Relaxed structures from a DFT study of Ti(N(CH3)2)2Cp(NH) adsorbed on N/Ti-terminated TiN(100)

They can include metastable forms and reference structures, such as a clean host or a free molecule. Learned potentials proposed many of the starting structures, and made any amorphous part.

A slab (C9H18N63Ti61), relaxed in rev-vdW-DF2 with the first 60 atoms held:
151
Lattice="12.3329 0 0 -5.8037 10.882 0 0 0 25" pbc="T T F"
N 0.01 0 6
Ti 7.627 0.363 6
N 2.912 0.726 6
Ti 10.529 1.088 6
N 5.814 1.451 6
Ti 1.098 1.814 6
N 8.716 2.176 6
Ti 4 2.539 6
N -0.715 2.902 6
Ti 6.902 3.265 6
N 2.186 3.627 6
Ti 9.804 3.99 6
N 5.088 4.353 6
Ti 0.373 4.715 6
N 7.99 5.078 6
Ti 3.275 5.441 6
N -1.441 5.804 6
Ti 6.177 6.167 6
N 1.461 6.529 6
Ti -3.255 6.892 6
N 4.363 7.255 6
Ti -0.353 7.617 6
N 7.265 7.98 6
Ti 2.549 8.343 6
N -2.166 8.706 6
Ti 5.451 9.068 6
N 0.736 9.431 6
Ti -3.98 9.794 6
N 3.637 10.156 6
Ti -1.078 10.519 6
Ti 0.01 0 8.115
N 7.627 0.363 8.115
Ti 2.912 0.726 8.115
N 10.529 1.088 8.115
Ti 5.814 1.451 8.115
N 1.098 1.814 8.115
Ti 8.716 2.176 8.115
N 4 2.539 8.115
Ti -0.715 2.902 8.115
N 6.902 3.265 8.115
Ti 2.186 3.627 8.115
N 9.804 3.99 8.115
Ti 5.088 4.353 8.115
N 0.373 4.715 8.115
Ti 7.99 5.078 8.115
N 3.275 5.441 8.115
Ti -1.441 5.804 8.115
N 6.177 6.167 8.115
Ti 1.461 6.529 8.115
N -3.255 6.892 8.115
Ti 4.363 7.255 8.115
N -0.353 7.617 8.115
Ti 7.265 7.98 8.115
N 2.549 8.343 8.115
Ti -2.166 8.706 8.115
N 5.451 9.068 8.115
Ti 0.736 9.431 8.115
N -3.98 9.794 8.115
Ti 3.637 10.156 8.115
N -1.078 10.519 8.115
N 0.006 0.001 10.24
Ti 7.645 0.389 10.229
N 2.912 0.725 10.24
Ti 10.514 1.118 10.235
N 5.819 1.455 10.244
Ti 1.092 1.822 10.224
Ti 4.002 2.536 10.222
Ti 6.94 3.27 10.225
N 2.184 3.631 10.246
N 5.091 4.351 10.247
Ti 0.344 4.714 10.232
Ti 3.267 5.445 10.222
Ti 6.203 6.149 10.231
N 1.456 6.527 10.243
Ti -3.245 6.857 10.22
N 4.366 7.25 10.245
Ti -0.367 7.59 10.227
N 7.267 7.977 10.244
Ti 2.545 8.344 10.219
N -2.166 8.699 10.241
Ti 5.441 9.067 10.215
N 0.735 9.432 10.246
Ti -3.974 9.792 10.216
N 3.637 10.161 10.242
Ti -1.075 10.519 10.216
N 8.722 2.186 10.259
N -0.723 2.908 10.27
N 7.994 5.075 10.267
N -1.446 5.796 10.251
Ti 9.795 3.996 10.404
Ti 2.909 0.725 12.232
Ti 5.791 1.441 12.236
Ti 2.202 3.633 12.244
Ti 5.075 4.349 12.233
Ti 1.473 6.532 12.242
Ti 4.364 7.252 12.235
Ti 7.262 7.99 12.228
Ti -2.168 8.731 12.233
Ti 0.736 9.43 12.23
Ti 3.64 10.139 12.235
Ti -5.786 10.856 12.223
Ti -0.637 2.872 12.345
N 6.875 3.255 12.322
N 0.394 4.718 12.347
N -3.26 6.924 12.309
N 7.613 0.343 12.362
N 10.541 1.066 12.353
N 1.117 1.793 12.354
Ti 8.685 2.132 12.414
N 4 2.537 12.395
N 3.275 5.442 12.39
Ti -1.421 5.856 12.391
N 6.154 6.179 12.39
N -0.343 7.644 12.352
N 2.549 8.343 12.388
N 5.45 9.066 12.388
N -3.98 9.791 12.387
N -1.079 10.52 12.388
N 9.819 3.988 12.496
Ti 7.944 5.107 12.493
H -0.789 1.702 14.465
Ti 9.76 4.084 14.471
N 8.154 5.01 14.49
N 8.621 2.107 14.602
N -1.449 5.953 14.586
H 0.415 6.968 14.73
H 10.118 0.583 14.777
H 1.752 2.456 14.768
H 6.788 3.159 14.811
H 0.513 5.166 14.793
H -3.189 7.153 14.792
H 8.427 0.011 14.898
H 6.643 1.363 14.917
H -1.629 8.061 14.859
C -0.466 2.554 15.068
C -0.077 6.035 15.095
C -2.153 7.115 15.142
C 9.122 0.84 15.154
C 7.273 2.25 15.174
H 7.547 5.416 15.209
C 0.909 2.799 15.371
C -1.225 3.083 16.186
H -0.062 6.085 16.198
H -2.151 7.088 16.25
H 9.182 0.864 16.26
H 7.308 2.284 16.282
H 10.099 2.774 16.475
C 0.997 3.461 16.603
C -0.306 3.642 17.101
H 1.914 3.808 17.076
H -0.571 4.12 18.044

A slab (C9H18N63Ti61), relaxed in rev-vdW-DF2 with the first 60 atoms held:
151
Lattice="12.3329 0 0 -5.8037 10.882 0 0 0 25" pbc="T T F"
N 0.01 0 6
Ti 7.627 0.363 6
N 2.912 0.726 6
Ti 10.529 1.088 6
N 5.814 1.451 6
Ti 1.098 1.814 6
N 8.716 2.176 6
Ti 4 2.539 6
N -0.715 2.902 6
Ti 6.902 3.265 6
N 2.186 3.627 6
Ti 9.804 3.99 6
N 5.088 4.353 6
Ti 0.373 4.715 6
N 7.99 5.078 6
Ti 3.275 5.441 6
N -1.441 5.804 6
Ti 6.177 6.167 6
N 1.461 6.529 6
Ti -3.255 6.892 6
N 4.363 7.255 6
Ti -0.353 7.617 6
N 7.265 7.98 6
Ti 2.549 8.343 6
N -2.166 8.706 6
Ti 5.451 9.068 6
N 0.736 9.431 6
Ti -3.98 9.794 6
N 3.637 10.156 6
Ti -1.078 10.519 6
Ti 0.01 0 8.115
N 7.627 0.363 8.115
Ti 2.912 0.726 8.115
N 10.529 1.088 8.115
Ti 5.814 1.451 8.115
N 1.098 1.814 8.115
Ti 8.716 2.176 8.115
N 4 2.539 8.115
Ti -0.715 2.902 8.115
N 6.902 3.265 8.115
Ti 2.186 3.627 8.115
N 9.804 3.99 8.115
Ti 5.088 4.353 8.115
N 0.373 4.715 8.115
Ti 7.99 5.078 8.115
N 3.275 5.441 8.115
Ti -1.441 5.804 8.115
N 6.177 6.167 8.115
Ti 1.461 6.529 8.115
N -3.255 6.892 8.115
Ti 4.363 7.255 8.115
N -0.353 7.617 8.115
Ti 7.265 7.98 8.115
N 2.549 8.343 8.115
Ti -2.166 8.706 8.115
N 5.451 9.068 8.115
Ti 0.736 9.431 8.115
N -3.98 9.794 8.115
Ti 3.637 10.156 8.115
N -1.078 10.519 8.115
N 0.012 0.006 10.245
Ti 7.63 0.36 10.21
N 2.909 0.728 10.244
Ti 10.54 1.101 10.226
N 5.811 1.452 10.242
Ti 1.095 1.843 10.233
N 8.72 2.18 10.239
Ti 3.981 2.55 10.226
Ti 6.905 3.262 10.218
Ti 9.835 4.004 10.236
N 5.086 4.356 10.243
N 7.994 5.077 10.243
Ti 3.239 5.432 10.22
Ti 6.176 6.17 10.22
Ti -3.235 6.88 10.229
N 4.359 7.251 10.245
Ti -0.346 7.578 10.225
N 7.268 7.98 10.244
Ti 2.528 8.309 10.232
N -2.164 8.704 10.246
Ti 5.45 9.075 10.214
N 0.732 9.424 10.245
Ti -3.987 9.799 10.224
N 3.633 10.149 10.245
Ti -1.077 10.519 10.221
N -0.707 2.912 10.27
N 2.182 3.63 10.252
N -1.436 5.8 10.259
N 1.456 6.522 10.265
Ti 0.379 4.724 10.403
Ti 2.913 0.716 12.242
Ti 5.81 1.45 12.231
Ti 8.689 2.168 12.223
Ti 5.113 4.354 12.232
Ti 7.975 5.075 12.235
Ti 4.376 7.258 12.231
Ti 7.264 7.981 12.235
Ti -2.177 8.727 12.236
Ti 0.731 9.442 12.232
Ti 3.633 10.154 12.229
Ti -5.788 10.865 12.245
N 1.101 1.793 12.347
Ti -0.742 2.827 12.349
N 3.309 5.446 12.31
N -0.365 7.644 12.324
N 7.624 0.36 12.38
N 10.507 1.068 12.351
N 4.026 2.53 12.353
N 6.902 3.261 12.391
Ti 2.244 3.605 12.39
N 9.782 3.978 12.354
Ti -1.49 5.837 12.413
N 6.177 6.169 12.392
N -3.275 6.906 12.366
N 2.561 8.364 12.385
N 5.449 9.068 12.386
N -3.982 9.793 12.393
N -1.077 10.52 12.391
N 0.371 4.699 12.496
Ti 1.486 6.567 12.493
H 10.418 2.962 14.462
Ti 0.467 4.756 14.47
N 1.391 6.364 14.489
N 2.338 3.638 14.587
N -1.51 5.89 14.604
H 11.187 0.424 14.748
H 3.365 1.781 14.736
H 1.563 1.67 14.789
H 9.303 4.389 14.777
H 3.532 5.383 14.793
H -0.463 7.726 14.816
H 4.445 3.826 14.861
H 8.725 6.078 14.894
H -2.258 7.864 14.929
C 2.427 2.267 15.095
C -1.056 2.641 15.058
C 3.498 4.347 15.143
C -2.777 5.386 15.153
H 1.791 6.971 15.212
C -1.369 7.237 15.181
C 11.528 1.265 15.354
H 2.471 2.251 16.198
C -0.534 3.397 16.182
H 3.469 4.345 16.251
H -2.754 5.328 16.26
H -1.331 7.197 16.288
H -0.847 4.403 16.476
C -0.144 1.174 16.586
H 0.208 0.256 17.054
C 0.028 2.475 17.092
H 0.503 2.737 18.037

A slab (C9H18N63Ti61), relaxed in rev-vdW-DF2 with the first 60 atoms held:
151
Lattice="12.3329 0 0 -5.8037 10.882 0 0 0 25" pbc="T T F"
N 0.01 0 6
Ti 7.627 0.363 6
N 2.912 0.726 6
Ti 10.529 1.088 6
N 5.814 1.451 6
Ti 1.098 1.814 6
N 8.716 2.176 6
Ti 4 2.539 6
N -0.715 2.902 6
Ti 6.902 3.265 6
N 2.186 3.627 6
Ti 9.804 3.99 6
N 5.088 4.353 6
Ti 0.373 4.715 6
N 7.99 5.078 6
Ti 3.275 5.441 6
N -1.441 5.804 6
Ti 6.177 6.167 6
N 1.461 6.529 6
Ti -3.255 6.892 6
N 4.363 7.255 6
Ti -0.353 7.617 6
N 7.265 7.98 6
Ti 2.549 8.343 6
N -2.166 8.706 6
Ti 5.451 9.068 6
N 0.736 9.431 6
Ti -3.98 9.794 6
N 3.637 10.156 6
Ti -1.078 10.519 6
Ti 0.01 0 8.115
N 7.627 0.363 8.115
Ti 2.912 0.726 8.115
N 10.529 1.088 8.115
Ti 5.814 1.451 8.115
N 1.098 1.814 8.115
Ti 8.716 2.176 8.115
N 4 2.539 8.115
Ti -0.715 2.902 8.115
N 6.902 3.265 8.115
Ti 2.186 3.627 8.115
N 9.804 3.99 8.115
Ti 5.088 4.353 8.115
N 0.373 4.715 8.115
Ti 7.99 5.078 8.115
N 3.275 5.441 8.115
Ti -1.441 5.804 8.115
N 6.177 6.167 8.115
Ti 1.461 6.529 8.115
N -3.255 6.892 8.115
Ti 4.363 7.255 8.115
N -0.353 7.617 8.115
Ti 7.265 7.98 8.115
N 2.549 8.343 8.115
Ti -2.166 8.706 8.115
N 5.451 9.068 8.115
Ti 0.736 9.431 8.115
N -3.98 9.794 8.115
Ti 3.637 10.156 8.115
N -1.078 10.519 8.115
N 0.017 0.004 10.241
Ti 7.631 0.36 10.221
Ti 10.534 1.082 10.223
Ti 1.132 1.819 10.225
N 8.713 2.178 10.243
N -0.711 2.899 10.245
Ti 6.878 3.274 10.226
Ti 9.799 3.994 10.218
Ti 0.4 4.699 10.232
N 7.986 5.079 10.239
Ti 3.286 5.408 10.225
N -1.435 5.8 10.245
Ti 6.162 6.14 10.229
N 1.465 6.527 10.246
Ti -3.259 6.894 10.22
N 4.363 7.246 10.241
Ti -0.359 7.62 10.218
N 7.264 7.981 10.245
Ti 2.557 8.342 10.223
N -2.169 8.709 10.239
Ti 5.453 9.067 10.226
N 0.733 9.432 10.244
Ti -3.964 9.819 10.229
N 3.641 10.154 10.243
Ti -1.097 10.536 10.226
N 2.917 0.735 10.263
N 5.807 1.455 10.259
Ti 3.974 2.555 10.299
N 2.184 3.629 10.257
N 5.083 4.344 10.263
Ti 8.725 2.172 12.231
Ti -0.722 2.905 12.229
Ti 7.992 5.073 12.234
Ti -1.445 5.806 12.234
Ti 1.455 6.534 12.229
Ti 4.368 7.264 12.234
Ti 7.271 7.976 12.228
Ti -2.161 8.707 12.234
Ti 0.744 9.425 12.231
Ti 3.638 10.156 12.239
Ti -5.799 10.873 12.234
Ti 5.833 1.44 12.253
N 1.081 1.807 12.325
N 6.917 3.255 12.348
N 3.273 5.46 12.325
N -1.063 10.51 12.349
N 7.63 0.361 12.403
Ti 2.918 0.741 12.4
N 10.533 1.088 12.395
Ti 2.179 3.632 12.44
N 9.802 3.988 12.391
Ti 5.078 4.34 12.4
N 0.342 4.734 12.366
N 6.188 6.169 12.357
N -3.256 6.893 12.392
N -0.351 7.62 12.391
N 2.551 8.34 12.395
N 5.457 9.065 12.398
N -3.977 9.782 12.357
N 4.009 2.534 12.516
N 2.032 3.721 14.494
H 5.35 6.479 14.62
H -4.654 10.381 14.616
N 2.867 0.762 14.656
N 5.037 4.37 14.657
H 7.133 4.797 14.685
H -2.333 9.592 14.685
H 0.813 1.266 14.767
H 3.63 5.95 14.769
H 6.709 3.082 14.922
H 1.227 4.205 14.901
H -1.016 10.77 14.924
C 1.486 0.454 15.072
C 4.663 5.734 15.075
Ti 3.47 2.856 15.179
C 6.392 4.109 15.155
C -2.071 10.569 15.155
H 1.384 0.318 16.163
H 6.492 4.269 16.243
H 4.735 5.887 16.166
H -2.168 10.406 16.244
H 1.062 2.728 17.09
H 2.46 5.044 17.09
C 2.139 2.83 17.199
C 2.871 4.044 17.199
H 2.81 0.725 17.438
C 3.061 1.774 17.355
C 4.367 2.314 17.42
C 4.236 3.721 17.355
H 5.047 4.433 17.439
H 5.293 1.756 17.537

A slab (C9H18N63Ti61), relaxed in rev-vdW-DF2 with the first 60 atoms held:
151
Lattice="12.3329 0 0 -5.8037 10.882 0 0 0 25" pbc="T T F"
N 0.01 0 6
Ti 7.627 0.363 6
N 2.912 0.726 6
Ti 10.529 1.088 6
N 5.814 1.451 6
Ti 1.098 1.814 6
N 8.716 2.176 6
Ti 4 2.539 6
N -0.715 2.902 6
Ti 6.902 3.265 6
N 2.186 3.627 6
Ti 9.804 3.99 6
N 5.088 4.353 6
Ti 0.373 4.715 6
N 7.99 5.078 6
Ti 3.275 5.441 6
N -1.441 5.804 6
Ti 6.177 6.167 6
N 1.461 6.529 6
Ti -3.255 6.892 6
N 4.363 7.255 6
Ti -0.353 7.617 6
N 7.265 7.98 6
Ti 2.549 8.343 6
N -2.166 8.706 6
Ti 5.451 9.068 6
N 0.736 9.431 6
Ti -3.98 9.794 6
N 3.637 10.156 6
Ti -1.078 10.519 6
Ti 0.01 0 8.115
N 7.627 0.363 8.115
Ti 2.912 0.726 8.115
N 10.529 1.088 8.115
Ti 5.814 1.451 8.115
N 1.098 1.814 8.115
Ti 8.716 2.176 8.115
N 4 2.539 8.115
Ti -0.715 2.902 8.115
N 6.902 3.265 8.115
Ti 2.186 3.627 8.115
N 9.804 3.99 8.115
Ti 5.088 4.353 8.115
N 0.373 4.715 8.115
Ti 7.99 5.078 8.115
N 3.275 5.441 8.115
Ti -1.441 5.804 8.115
N 6.177 6.167 8.115
Ti 1.461 6.529 8.115
N -3.255 6.892 8.115
Ti 4.363 7.255 8.115
N -0.353 7.617 8.115
Ti 7.265 7.98 8.115
N 2.549 8.343 8.115
Ti -2.166 8.706 8.115
N 5.451 9.068 8.115
Ti 0.736 9.431 8.115
N -3.98 9.794 8.115
Ti 3.637 10.156 8.115
N -1.078 10.519 8.115
N 0.012 0 10.234
N 2.916 0.729 10.239
Ti 10.51 1.099 10.202
Ti 1.098 1.813 10.22
Ti 4.038 2.541 10.215
N -0.716 2.904 10.232
N 2.188 3.627 10.237
Ti 9.776 3.961 10.243
N 5.091 4.351 10.244
Ti 0.363 4.724 10.212
Ti 3.3 5.428 10.224
N -1.449 5.798 10.245
Ti 6.176 6.144 10.216
N 1.463 6.53 10.242
Ti -3.255 6.884 10.223
N 4.363 7.257 10.241
Ti -0.361 7.623 10.218
N 7.266 7.974 10.243
Ti 2.543 8.35 10.217
N -2.161 8.713 10.245
Ti 5.456 9.07 10.217
N 0.741 9.443 10.248
Ti -3.97 9.786 10.211
N 3.632 10.16 10.233
Ti -1.058 10.546 10.242
Ti 7.625 0.411 10.253
N 5.818 1.454 10.271
N 8.706 2.182 10.299
N 7.983 5.064 10.287
Ti 6.877 3.251 10.397
Ti 0.018 -0.001 12.22
Ti 2.895 0.717 12.231
Ti -0.685 2.909 12.23
Ti 2.17 3.627 12.218
Ti -1.428 5.81 12.234
Ti 1.464 6.532 12.23
Ti 4.364 7.268 12.226
Ti 7.264 7.998 12.233
Ti -2.17 8.703 12.234
Ti 0.736 9.423 12.241
Ti 3.65 10.13 12.224
N 10.582 1.063 12.258
N 3.963 2.526 12.288
Ti 8.005 5.115 12.298
N 6.177 6.204 12.336
N 7.637 0.351 12.394
Ti 5.787 1.452 12.437
N 1.105 1.813 12.384
N 9.823 3.997 12.369
Ti 5.022 4.379 12.406
N 0.372 4.723 12.386
N 3.239 5.467 12.353
N -3.254 6.893 12.409
N -0.353 7.621 12.389
N 2.548 8.344 12.39
N 5.457 9.069 12.385
N -3.976 9.792 12.388
N -1.09 10.5 12.366
Ti 8.792 2.128 12.522
N 6.9 3.283 12.631
N 4.892 4.337 14.389
N 9.386 1.819 14.49
H -0.869 2.301 14.533
H 3.132 10.622 14.545
H 10.685 0.144 14.701
N 5.506 1.464 14.663
H 3.541 2.252 14.706
Ti 6.416 3.372 14.725
H 10.333 3.696 14.738
H 3.641 0.442 14.79
H 4.312 4.982 14.929
H 0.006 10.253 14.914
C 9.648 0.479 14.96
C 10.473 2.636 14.974
H 7.272 0.395 15.085
C 4.109 1.404 15.106
C 6.204 0.341 15.292
H 8.942 4.845 15.685
H 6.637 6.197 15.954
H 9.573 0.389 16.067
H 10.636 2.537 16.068
C 8.025 4.449 16.11
H 4.038 1.431 16.211
C 6.821 5.179 16.29
H 6.056 0.334 16.39
H 8.55 2.344 16.689
C 7.829 3.15 16.659
C 5.888 4.334 16.938
C 6.507 3.084 17.158
H 4.858 4.582 17.179
H 6.047 2.22 17.632
